Relaxed structures from a DFT study of an interstitial N2 molecule in amorphous In-Zn oxide (In:Zn = 1:1)

They can include metastable forms and reference structures, such as a clean host or a free molecule. Learned potentials proposed many of the starting structures, and made any amorphous part.

A periodic cell (In36N2O90Zn36), relaxed in r2SCAN:
164
Lattice="12.7836 0 0 0 12.7836 0 0 0 12.7836" pbc="T T T"
O 8.191 5.284 0.22
O 5.349 6.93 0.239
O 2.181 3.727 0.322
In 10.348 5.594 0.379
Zn 8.662 0.766 0.475
In 7.517 7.268 0.502
O 10.728 1.01 0.614
Zn 0.988 2.246 0.557
Zn 6.017 2.462 0.605
O 9.687 7.708 0.575
In 4.182 12.521 0.621
Zn 5.562 9.704 0.844
Zn 1.554 10.3 0.785
O 12.196 6.368 0.892
O 7.942 2.617 1.076
O 2.536 6.608 1.062
In 11.636 8.389 1.224
O 10.812 10.432 1.154
Zn 10.689 2.837 1.343
In 1.06 5.124 1.486
In 8.719 10.444 1.533
In 11.936 12.341 1.546
O 12.53 3.399 1.695
O 5.435 4.044 1.678
O 7.202 9.041 1.66
O 4.192 8.81 1.924
O 2.735 11.419 1.883
O 0.771 0.877 2.023
O 5.539 11.564 2.034
O 8.502 12.48 2.005
O 3.867 1.264 2.132
In 7.742 4.446 2.178
Zn 5.003 6.92 2.209
O 0.649 9.223 2.175
O 9.987 4.455 2.261
O 6.98 6.499 2.595
In 2.306 7.903 2.724
In 3.933 3.249 2.901
O 2.015 3.855 3.179
In 2.363 0.226 3.266
O 0.872 6.402 3.343
In 4.226 10.418 3.281
In 5.771 0.458 3.352
In 0.223 2.449 3.525
O 11.072 8.373 3.499
O 11.567 11.753 3.519
Zn 7.113 8.237 3.563
Zn 12.299 9.967 3.679
O 3.906 6.762 3.843
O 8.757 10.256 3.756
In 9.492 12.395 3.771
O 10.891 1.814 3.86
O 5.408 2.358 4.09
O 8.159 4.012 4.184
In 10.234 3.816 4.352
In 11.866 6.706 4.406
O 2.847 9.238 4.424
O 4.077 12.271 4.39
O 5.728 9.397 4.455
O 7.354 12.67 4.569
O 1.36 1.2 4.802
Zn 9.689 8.889 4.815
Zn 7.125 10.697 4.846
O 12.447 4.092 4.872
In 1.534 5.154 4.924
Zn 8.064 5.844 5.134
Zn 6.679 3.247 5.186
O 10.166 5.845 5.199
Zn 4.407 5.615 5.289
O 8.031 7.838 5.333
Zn 4.376 8.236 5.323
O 6.197 5.157 5.479
O 12.738 9.883 5.613
Zn 11.014 1.203 5.742
O 3.176 4.233 5.664
Zn 1.859 10.235 5.68
O 9.826 12.399 5.806
O 0.364 6.645 6.055
Zn 11.213 11.057 6.24
Zn 4.129 12.666 6.288
O 10.391 2.953 6.42
In 7.88 0.104 6.69
O 7.267 2.227 6.721
O 10.177 9.376 6.731
O 2.362 11.786 6.659
O 7.447 10.761 6.76
In 1.338 0.872 6.936
Zn 12.127 3.769 6.885
O 4.727 7.113 6.907
Zn 0.412 8.368 6.923
O 12.103 0.251 7.027
O 8.286 4.988 7.13
Zn 10.01 5.961 7.188
O 5.793 12.768 7.205
In 8.093 8.877 7.311
O 3.475 1.5 7.377
O 2.275 8.967 7.429
In 6.267 5.581 7.522
O 0.903 2.89 7.582
Zn 5.593 1.906 7.715
In 2.919 3.638 7.673
In 8.833 3.05 7.856
O 5.058 3.911 8.027
O 2.308 5.649 8.015
O 11.475 5.123 8.183
N 12.165 10.812 8.225
O 9.153 0.934 8.263
O 9.134 7.304 8.329
Zn 2.509 10.741 8.284
Zn 6.064 11.146 8.365
In 3.287 7.43 8.486
Zn 11.126 0.773 8.605
Zn 10.606 8.563 8.651
O 12.471 8.038 8.772
In 0.493 6.024 8.946
O 6.745 9.267 8.92
O 4.19 11.421 9.088
O 1.465 0.528 9.184
N 12.134 10.778 9.322
In 3.559 0.768 9.53
O 6.52 5.931 9.533
O 5.437 1.681 9.71
O 11.474 2.321 9.658
Zn 0.731 2.464 9.695
O 2.92 2.965 9.828
O 8.878 3.986 9.75
Zn 8.489 6.027 9.774
O 7.256 11.939 9.825
Zn 8.96 0.091 10.044
O 1.68 10.546 10.031
In 4.974 3.811 10.114
Zn 6.132 7.747 10.077
O 9.787 9.585 10.143
In 11.031 4.306 10.206
O 4.262 8.245 10.191
O 1.826 7.108 10.307
O 0.408 4.461 10.367
O 10.853 12.545 10.519
In 0.751 8.798 10.71
In 7.596 10.098 10.81
Zn 6.495 0.588 10.942
O 10.17 6.137 10.927
In 3.783 10.32 10.878
In 1.097 12.411 11.069
Zn 2.158 4.228 11.272
O 3.86 5.259 11.257
O 7.675 8.004 11.317
Zn 9.902 8.01 11.346
O 8.345 1.338 11.422
Zn 11.266 1.503 11.531
O 0.485 1.549 11.626
O 3.185 12.424 11.551
In 10.788 10.775 11.732
In 8.304 3.438 11.775
O 6.191 3.678 11.754
O 11.848 8.867 11.856
O 5.6 10.383 11.883
In 3.346 7.233 11.993
O 10.457 3.59 12.189
O 2.438 9.207 12.212
O 8.727 11.059 12.286
O 0.145 11.43 12.63
O 5.754 0.775 12.675
Zn 5.123 5.019 12.776

A periodic cell (In36N2O90Zn36), relaxed in HSE06:
164
Lattice="12.7836 0 0 0 12.7836 0 0 0 12.7836" pbc="T T T"
O 8.185 5.294 0.218
O 5.347 6.945 0.233
O 2.169 3.734 0.335
In 10.343 5.604 0.367
Zn 8.684 0.801 0.499
In 7.518 7.275 0.499
O 10.743 1.026 0.615
Zn 0.984 2.246 0.57
Zn 6.046 2.482 0.584
O 9.693 7.702 0.569
In 4.167 12.532 0.637
Zn 5.56 9.698 0.845
Zn 1.555 10.297 0.79
O 12.187 6.366 0.889
O 7.954 2.643 1.072
O 2.526 6.617 1.056
O 10.816 10.418 1.144
In 11.643 8.383 1.207
Zn 10.716 2.861 1.339
In 1.057 5.134 1.481
In 8.733 10.429 1.51
In 11.919 12.345 1.547
O 5.434 4.056 1.649
O 7.213 9.047 1.643
O 12.549 3.413 1.713
O 4.187 8.814 1.933
O 2.725 11.424 1.898
O 0.75 0.873 2.039
O 5.512 11.582 2.047
O 8.55 12.452 1.99
O 3.826 1.257 2.135
In 7.766 4.465 2.172
Zn 5.008 6.924 2.208
O 0.65 9.203 2.169
O 9.992 4.474 2.256
O 6.984 6.511 2.583
In 2.31 7.895 2.722
In 3.933 3.243 2.828
O 2.042 3.85 3.188
In 2.343 0.226 3.267
O 0.875 6.392 3.328
In 4.213 10.417 3.278
In 5.729 0.448 3.381
In 0.235 2.46 3.534
O 11.077 8.362 3.504
O 11.535 11.737 3.502
Zn 7.133 8.253 3.557
Zn 12.299 9.956 3.673
O 8.732 10.222 3.75
O 3.906 6.758 3.845
In 9.459 12.321 3.776
O 10.925 1.866 3.855
O 5.413 2.37 4.031
O 8.17 4.031 4.173
In 10.244 3.832 4.346
In 11.879 6.706 4.394
O 2.843 9.242 4.415
O 5.718 9.396 4.442
O 4.051 12.266 4.396
O 7.33 12.654 4.559
O 1.348 1.186 4.804
Zn 9.693 8.874 4.821
O 12.466 4.096 4.88
In 1.535 5.154 4.904
Zn 7.107 10.685 4.864
Zn 6.683 3.241 5.154
Zn 8.064 5.841 5.16
O 10.189 5.844 5.191
Zn 4.407 5.61 5.298
O 8.032 7.839 5.344
Zn 4.375 8.23 5.309
O 6.193 5.139 5.5
O 12.744 9.893 5.608
Zn 11.003 1.215 5.714
O 3.146 4.272 5.712
Zn 1.863 10.23 5.689
O 9.809 12.422 5.785
O 0.382 6.658 6.016
Zn 11.221 11.08 6.229
Zn 4.109 12.664 6.3
O 10.392 2.963 6.421
In 7.867 0.11 6.675
O 7.251 2.23 6.713
O 10.18 9.404 6.726
O 2.347 11.786 6.678
O 7.461 10.769 6.766
In 1.325 0.867 6.938
Zn 12.136 3.775 6.888
O 4.714 7.1 6.904
Zn 0.426 8.355 6.92
O 12.088 0.259 7.015
O 8.287 4.995 7.145
Zn 10.031 5.952 7.18
O 5.789 12.764 7.198
In 8.117 8.891 7.316
O 3.462 1.502 7.386
O 2.284 8.961 7.436
In 6.25 5.558 7.529
O 0.903 2.87 7.591
Zn 5.582 1.9 7.724
In 2.898 3.643 7.691
In 8.825 3.05 7.833
O 5.038 3.909 8.063
O 2.294 5.65 8.074
O 11.497 5.125 8.195
N 12.166 10.825 8.238
O 9.133 0.939 8.252
O 9.168 7.317 8.299
Zn 2.509 10.729 8.297
Zn 6.075 11.157 8.38
In 3.287 7.421 8.48
Zn 11.104 0.786 8.593
Zn 10.627 8.574 8.647
O 12.492 8.037 8.775
O 6.774 9.279 8.917
In 0.49 6.031 8.998
O 4.187 11.412 9.099
O 1.466 0.505 9.198
N 12.15 10.798 9.326
In 3.545 0.744 9.515
O 6.555 5.972 9.497
O 5.403 1.655 9.718
O 11.48 2.31 9.674
Zn 0.732 2.45 9.706
O 8.896 3.963 9.733
Zn 8.512 6.009 9.716
O 2.9 2.952 9.836
O 7.251 11.94 9.849
Zn 8.945 0.112 10.049
In 4.931 3.759 10.132
Zn 6.14 7.764 10.066
O 9.802 9.573 10.146
O 1.683 10.539 10.051
In 11.032 4.293 10.207
O 4.253 8.233 10.175
O 1.816 7.107 10.349
O 0.394 4.459 10.387
O 10.829 12.529 10.523
In 0.768 8.801 10.731
In 7.597 10.101 10.814
O 10.166 6.127 10.911
In 3.789 10.31 10.883
Zn 6.481 0.586 10.966
In 1.122 12.402 11.093
Zn 2.153 4.233 11.285
O 3.867 5.249 11.254
O 7.667 8.029 11.333
Zn 9.879 7.998 11.34
O 8.328 1.349 11.437
Zn 11.286 1.464 11.526
O 0.5 1.531 11.638
O 3.193 12.405 11.568
O 6.212 3.684 11.717
In 10.786 10.762 11.725
In 8.317 3.447 11.764
O 11.866 8.878 11.856
O 5.597 10.364 11.878
In 3.346 7.226 11.992
O 10.449 3.615 12.19
O 2.457 9.207 12.216
O 8.74 11.029 12.278
O 0.146 11.443 12.643
O 5.721 0.794 12.688
Zn 5.174 5.041 12.741
